Relaxed point defects in SrLuInO4 (Pnma)

Each is one defect in a periodic cell, named by the atoms that it adds and removes. Nearby atoms may have rearranged, and its site needn't be the most stable one. Unless it was free, the lattice is the bulk crystal's, which may come from another functional.

One interstitial H atom (HIn12Lu12O48Sr12, charge +1), loosely relaxed in r2SCAN+rVV10:
85
Lattice="9.807 0 0 0 9.8922 0 0 0 11.6174" pbc="T T T"
O 1.225 2.481 0.21
O 1.22 5.772 0.217
O 1.224 9.062 0.21
O 4.184 2.473 0.911
O 4.187 5.772 0.891
O 4.184 9.07 0.911
In 9.05 2.484 1.233
In 9.049 9.059 1.233
Lu 5.676 0.825 1.291
Lu 5.686 4.128 1.276
In 9.063 5.772 1.26
Lu 5.685 7.415 1.276
Sr 2.431 0.825 1.737
Sr 2.43 4.128 1.745
Sr 2.43 7.416 1.744
O 7.004 2.473 1.99
O 7.016 5.771 1.986
O 7.003 9.07 1.99
O 9.628 0.825 2.454
O 9.653 4.116 2.508
O 9.653 7.427 2.508
O 4.731 0.826 3.322
O 4.764 4.146 3.286
O 4.764 7.397 3.287
O 2.093 2.461 3.809
O 2.104 5.772 3.826
O 2.092 9.082 3.809
Sr 7.285 0.826 4.047
Sr 7.334 4.121 4.044
Sr 7.334 7.422 4.044
Lu 0.682 0.826 4.418
In 4.143 2.52 4.5
Lu 0.772 4.125 4.514
Lu 0.771 7.418 4.514
In 4.142 9.024 4.499
In 4.157 5.771 4.554
O 9.059 2.465 4.91
O 9.082 5.771 4.898
O 9.059 9.079 4.91
O 6.053 2.427 5.599
O 6.128 5.771 5.594
O 6.053 9.116 5.599
O 3.522 0.824 5.999
O 3.669 4.112 6.01
O 3.669 7.431 6.01
H 2.515 0.825 6.056
O 0.925 0.826 6.633
O 0.739 4.133 6.709
O 0.739 7.411 6.709
In 5.647 4.118 7.049
In 5.646 7.424 7.049
In 5.714 0.825 7.098
Lu 9.09 2.483 7.092
Lu 9.037 5.772 7.084
Lu 9.089 9.06 7.092
Sr 2.48 5.772 7.558
Sr 2.478 2.566 7.694
Sr 2.478 8.977 7.694
O 7.768 0.826 7.776
O 7.717 4.092 7.751
O 7.716 7.452 7.75
O 5.049 2.456 8.298
O 5.063 5.771 8.299
O 5.049 9.087 8.298
O 0.193 2.472 9.097
O 0.152 5.772 9.105
O 0.193 9.073 9.097
O 2.82 0.825 9.66
O 2.814 4.128 9.657
O 2.813 7.415 9.658
Sr 7.389 5.772 9.845
Sr 7.401 2.476 9.852
Sr 7.401 9.067 9.851
Lu 4.158 5.771 10.325
In 0.76 0.826 10.379
Lu 4.166 2.473 10.351
In 0.75 4.132 10.376
In 0.748 7.412 10.376
Lu 4.165 9.07 10.351
O 5.653 0.825 10.716
O 5.652 4.117 10.701
O 5.652 7.427 10.701
O 8.586 0.825 11.38
O 8.579 4.126 11.396
O 8.578 7.417 11.395
